Relaxed structures from a DFT study of these cases:
- rutile TiO2 with 2 La for Ti and 1 Mo for Ti in 8 formula units; lowest arrangement found, stress-free
- anatase TiO2 with 2 La for Ti and 1 Mo for Ti in 8 formula units; lowest arrangement found, stress-free
- α-PbO2-type TiO2 with 2 La for Ti and 1 Mo for Ti in 8 formula units; lowest arrangement found, stress-free

They can include metastable forms, forms that only their symmetry keeps from distorting, and reference structures, such as a clean host or a free molecule. Many lattices were held, and may come from another functional. Learned potentials proposed many of the starting structures, and made any amorphous part.

A crystal, started in the rutile structure (La2MoTi5O16), loosely relaxed in PBEsol with the lattice free:
{"group": "C2", "cell": {"a": 14.626, "b": 7.255, "c": 6.373, "beta": 115.67}, "sites": [["La", "4c", 0.1393, 0.912, 0.6832], ["Mo", "2a", 0, 0.7966, 0], ["O", "4c", 0.0004, 0.3351, 0.8113], ["O", "4c", 0.0135, 0.9078, 0.2689], ["O", "4c", 0.1063, 0.6568, 0.0791], ["O", "4c", 0.1071, 0.5765, 0.5963], ["O", "4c", 0.1167, 0.2248, 0.6057], ["O", "4c", 0.1561, 0.0557, 0.1323], ["O", "4c", 0.2115, 0.3734, 0.9946], ["O", "4c", 0.2213, 0.377, 0.4131], ["Ti", "2b", 0, 0.3679, 0.5], ["Ti", "4c", 0.1183, 0.3018, 0.1121], ["Ti", "4c", 0.2135, 0.4279, 0.6981]]}

A crystal, started in the rutile structure (2 La, 1 Mo, 16 O and 5 Ti atoms), loosely relaxed in PBEsol with the lattice free:
24
Lattice="4.5105 4.5433 -0.0439 5.3246 -5.3625 0.6338 -5.3019 0.8553 -6.8174" pbc="T T T"
Ti -0.536 0.585 -6.502
O 0.992 1.886 -6.526
O 1.115 -3.222 -6.108
Ti 4.561 -0.007 -5.5
O 0.544 -0.428 -5.175
Ti 1.638 3.038 -5.165
O -1.361 1.327 -5.087
O 0.396 4.354 -4.997
La 2.259 -1.971 -4.323
O 3.632 0.426 -4.053
O 0.89 1.855 -3.819
O 2.943 3.461 -3.8
Mo -0.202 0.286 -3.605
O 0.986 -0.503 -2.577
O 1.605 -3.384 -2.51
Ti 4.949 -0.416 -2.481
O 3.617 -1.814 -2.437
La 2.245 2.115 -1.829
O 4.16 -4.316 -1.51
Ti 2.912 -3.035 -1.248
O 5.905 -1.232 -1.226
O 3.941 0.503 -1.183
O 3.452 3.301 -0.126
O 3.558 -1.862 0.265

A crystal, started in the rutile structure (2 La, 1 Mo, 16 O and 5 Ti atoms), loosely relaxed in PBEsol with the lattice free:
24
Lattice="4.44 4.4189 -0.028 5.2515 -5.2325 0.0107 -4.8347 0.4312 -6.5581" pbc="T T T"
Ti 0.119 -0.18 -6.531
O 3.713 0.692 -5.55
O 0.993 -1.024 -5.028
La 1.952 2.575 -4.894
La 2.968 -2.686 -4.809
O -0.878 0.576 -4.782
O 5.291 -1.362 -4.537
Ti 0.208 -0.267 -3.512
O 1.403 1.127 -3.074
O 1.571 -3.432 -3.021
O 3.293 2.914 -3.036
O 3.244 -1.484 -2.91
Ti 4.916 -0.563 -2.916
O 4.232 -4.2 -1.738
Ti 2.572 1.766 -1.701
Ti 2.114 -2.257 -1.6
O 0.89 -0.97 -1.617
O 5.718 -1.376 -1.528
O 3.834 0.581 -1.549
Mo 4.903 -4.913 -0.318
O 3.384 -1.628 -0.261
O 3.154 3.088 -0.337
O 5.939 0.976 -0.177
O 1.344 1.149 -0.207

A crystal, started in the rutile structure (2 La, 1 Mo, 16 O and 5 Ti atoms), loosely relaxed in PBEsol with the lattice free:
24
Lattice="5.1398 5.2541 -0.4075 4.4643 -4.5764 -0.0268 -4.519 -0.0889 -6.3168" pbc="T T T"
Ti 4.746 0.271 -6.546
O 1.774 1.702 -6.455
O -1.558 -1.66 -6.354
O 3.433 -1.039 -6.275
O 1.004 -1.226 -5.064
O 4.309 1.512 -5.118
Ti 2.967 2.975 -5.058
O 1.525 4.362 -5.14
O -0.948 1.202 -4.818
Mo 2.667 -1.777 -4.745
O 1.891 1.991 -3.751
Ti 5.521 0.963 -3.672
O 3.747 3.856 -3.738
O 3.181 -0.829 -3.387
O 1.632 -2.968 -3.087
La 0.452 0.2 -2.965
O 4.353 1.721 -2.409
O 5.944 -0.301 -2.29
Ti 2.658 2.711 -2.273
O 3.519 -3.786 -1.204
Ti 1.903 -2.676 -1.094
O 0.696 -1.151 -1.119
O 2.072 1.475 -1.143
La 4.311 0.294 -0.602

A crystal, started in the rutile structure (2 La, 1 Mo, 16 O and 5 Ti atoms), relaxed in PBEsol with the lattice free:
24
Lattice="4.4619 4.5187 0.06 5.5177 -5.5778 -0.6496 -4.6045 0.0643 -6.1255" pbc="T T T"
O -0.942 -1.902 -6.363
O 1.738 0.971 -6.372
O -1.184 3.254 -5.982
O 1.39 -1.301 -4.957
La 3.238 -3.643 -4.899
O -0.537 0.393 -4.946
Ti 2.946 1.382 -4.812
O 4.168 0.107 -4.734
O 6.453 -1.414 -4.218
Ti 0.503 -0.544 -3.609
O 1.609 1.052 -3.561
O 3.621 2.613 -3.604
Ti 5.139 -0.687 -3.338
O 1.754 -3.622 -3.002
O 3.84 -2.117 -3.029
O -0.841 0.333 -2.107
Ti 2.507 -2.48 -1.792
O 1.277 -1.11 -1.812
La 2.054 2.687 -1.844
O 5.916 -1.386 -1.571
O 3.943 0.41 -1.568
O 6.637 -4.315 -0.723
Ti 0.09 -0.126 -0.66
Mo 4.889 -0.445 -0.362

A crystal, started in the rutile structure (2 La, 1 Mo, 16 O and 5 Ti atoms), relaxed in r2SCAN+rVV10 with the lattice free:
24
Lattice="4.4768 4.5282 0.0563 5.4226 -5.4769 -0.6522 -4.5715 0.0227 -6.1954" pbc="T T T"
O -0.957 -1.88 -6.436
O 1.734 0.982 -6.435
O -1.138 3.236 -6.065
La 3.142 -3.5 -4.965
O 1.393 -1.32 -5.015
O -0.525 0.392 -5
Ti 2.95 1.419 -4.88
O 4.172 0.144 -4.819
O 6.382 -1.388 -4.249
Ti 0.512 -0.551 -3.663
O 3.639 2.624 -3.653
O 1.635 1.028 -3.624
Ti 5.099 -0.63 -3.375
O 1.7 -3.579 -3.017
O 3.779 -2.031 -3.042
O -0.841 0.369 -2.139
La 2.087 2.637 -1.863
Ti 2.473 -2.458 -1.798
O 1.252 -1.091 -1.839
O 5.858 -1.311 -1.574
O 3.889 0.491 -1.554
O 6.535 -4.216 -0.725
Ti 0.065 -0.1 -0.678
Mo 4.837 -0.375 -0.366

A crystal, started in the rutile structure (2 La, 1 Mo, 16 O and 5 Ti atoms), relaxed in LDA with the lattice free:
24
Lattice="4.4524 4.4792 0.0593 5.3758 -5.4005 -0.651 -4.5375 0.0081 -6.1105" pbc="T T T"
O 1.728 0.964 -6.358
O -0.944 -1.883 -6.348
O -1.133 3.182 -5.972
O 1.367 -1.292 -4.958
La 3.1 -3.477 -4.887
O -0.536 0.397 -4.93
O 4.144 0.111 -4.77
Ti 2.93 1.381 -4.826
O 6.384 -1.328 -4.186
Ti 0.475 -0.521 -3.588
O 1.613 1.028 -3.578
O 3.633 2.579 -3.615
Ti 5.07 -0.616 -3.318
O 1.666 -3.516 -2.975
O 3.762 -2.022 -3.011
O -0.85 0.34 -2.133
Ti 2.456 -2.401 -1.775
O 1.24 -1.042 -1.796
La 2.101 2.6 -1.841
O 5.829 -1.317 -1.569
O 3.875 0.472 -1.557
O 6.466 -4.128 -0.719
Ti 0.05 -0.087 -0.655
Mo 4.829 -0.384 -0.348

A crystal, started in the columbite structure (La2MoTi5O16), loosely relaxed in PBEsol with the lattice free:
{"group": "C2", "cell": {"a": 9.449, "b": 11.448, "c": 5.186, "beta": 93.66}, "sites": [["La", "2a", 0, 0.3895, 0], ["La", "2b", 0, 0.1214, 0.5], ["Mo", "2a", 0, 0.9186, 0], ["O", "4c", 0.1066, 0.9345, 0.3224], ["O", "4c", 0.1115, 0.5726, 0.8304], ["O", "4c", 0.1213, 0.8196, 0.8538], ["O", "4c", 0.1264, 0.0531, 0.8847], ["O", "4c", 0.1273, 0.687, 0.3433], ["O", "4c", 0.1314, 0.4514, 0.3858], ["O", "4c", 0.1469, 0.2798, 0.7394], ["O", "4c", 0.1547, 0.2277, 0.2388], ["Ti", "2b", 0, 0.591, 0.5], ["Ti", "4c", 0.234, 0.6623, 0.0289], ["Ti", "4c", 0.2468, 0.8361, 0.5205]]}

A crystal, started in the columbite structure (2 La, 1 Mo, 16 O and 5 Ti atoms), relaxed in PBEsol with the lattice free:
24
Lattice="0.1372 -0.0091 5.1533 4.7314 5.7251 0.1163 -4.7451 5.7365 -0.1376" pbc="T T T"
O 1.422 8.881 0.091
O -1.018 4.964 0.346
O -1.169 2.111 0.479
O 3.533 5.144 0.758
Ti 2.253 3.899 1.229
La 0.097 7.051 1.261
Ti -0.143 0.91 1.369
Ti -2.198 3.903 1.366
O -3.465 5.158 1.752
O 1.281 2.11 2.189
O 1.123 4.937 2.169
O -1.337 8.904 2.441
O 1.489 8.311 2.667
O -1.106 3.646 3.027
O 3.776 6.5 3.112
O -1.243 6.322 3.174
Mo -2.438 7.583 3.622
La 0.129 10.101 3.836
Ti 0.118 4.689 3.906
Ti 2.547 7.621 4.068
O 1.315 6.316 4.448
O -3.549 6.576 4.596
O 1.365 3.551 4.663
O -1.271 8.254 4.981

A crystal, started in the columbite structure (2 La, 1 Mo, 16 O and 5 Ti atoms), loosely relaxed in r2SCAN+rVV10 with the lattice free:
24
Lattice="0.1306 -0.0086 5.1661 4.7299 5.7405 0.1112 -4.7512 5.7583 -0.1311" pbc="T T T"
O 1.428 8.914 0.088
O -1.026 4.98 0.345
O -1.166 2.118 0.486
O 3.523 5.159 0.759
Ti 2.246 3.908 1.237
La 0.097 7.069 1.265
Ti -0.149 0.914 1.373
Ti -2.201 3.921 1.37
O -3.466 5.179 1.76
O 1.273 2.117 2.196
O 1.122 4.946 2.177
O -1.353 8.934 2.451
O 1.49 8.337 2.67
O -1.107 3.657 3.041
O 3.764 6.523 3.111
O -1.266 6.342 3.18
Mo -2.451 7.599 3.637
La 0.116 10.139 3.849
Ti 0.116 4.703 3.919
Ti 2.544 7.647 4.07
O 1.307 6.341 4.451
O -3.56 6.605 4.617
O 1.351 3.565 4.678
O -1.294 8.275 4.992

A crystal, started in the columbite structure (2 La, 1 Mo, 16 O and 5 Ti atoms), loosely relaxed in LDA with the lattice free:
24
Lattice="0.1404 -0.0068 5.1149 4.6944 5.6625 0.1219 -4.6991 5.6664 -0.1383" pbc="T T T"
O 1.411 8.78 0.104
O -1 4.914 0.35
O -1.156 2.106 0.474
O 3.496 5.092 0.763
Ti 2.229 3.841 1.215
La 0.113 6.967 1.261
Ti -0.127 0.893 1.354
Ti -2.167 3.847 1.358
O -3.434 5.111 1.729
O 1.269 2.097 2.163
O 1.109 4.876 2.156
O -1.313 8.787 2.422
O 1.481 8.231 2.658
O -1.093 3.588 3.01
O 3.755 6.427 3.098
O -1.221 6.229 3.159
Mo -2.41 7.497 3.594
La 0.136 9.99 3.812
Ti 0.123 4.655 3.877
Ti 2.552 7.55 4.046
O 1.311 6.243 4.406
O 1.362 3.505 4.628
O -3.525 6.493 4.563
O -1.246 8.155 4.947
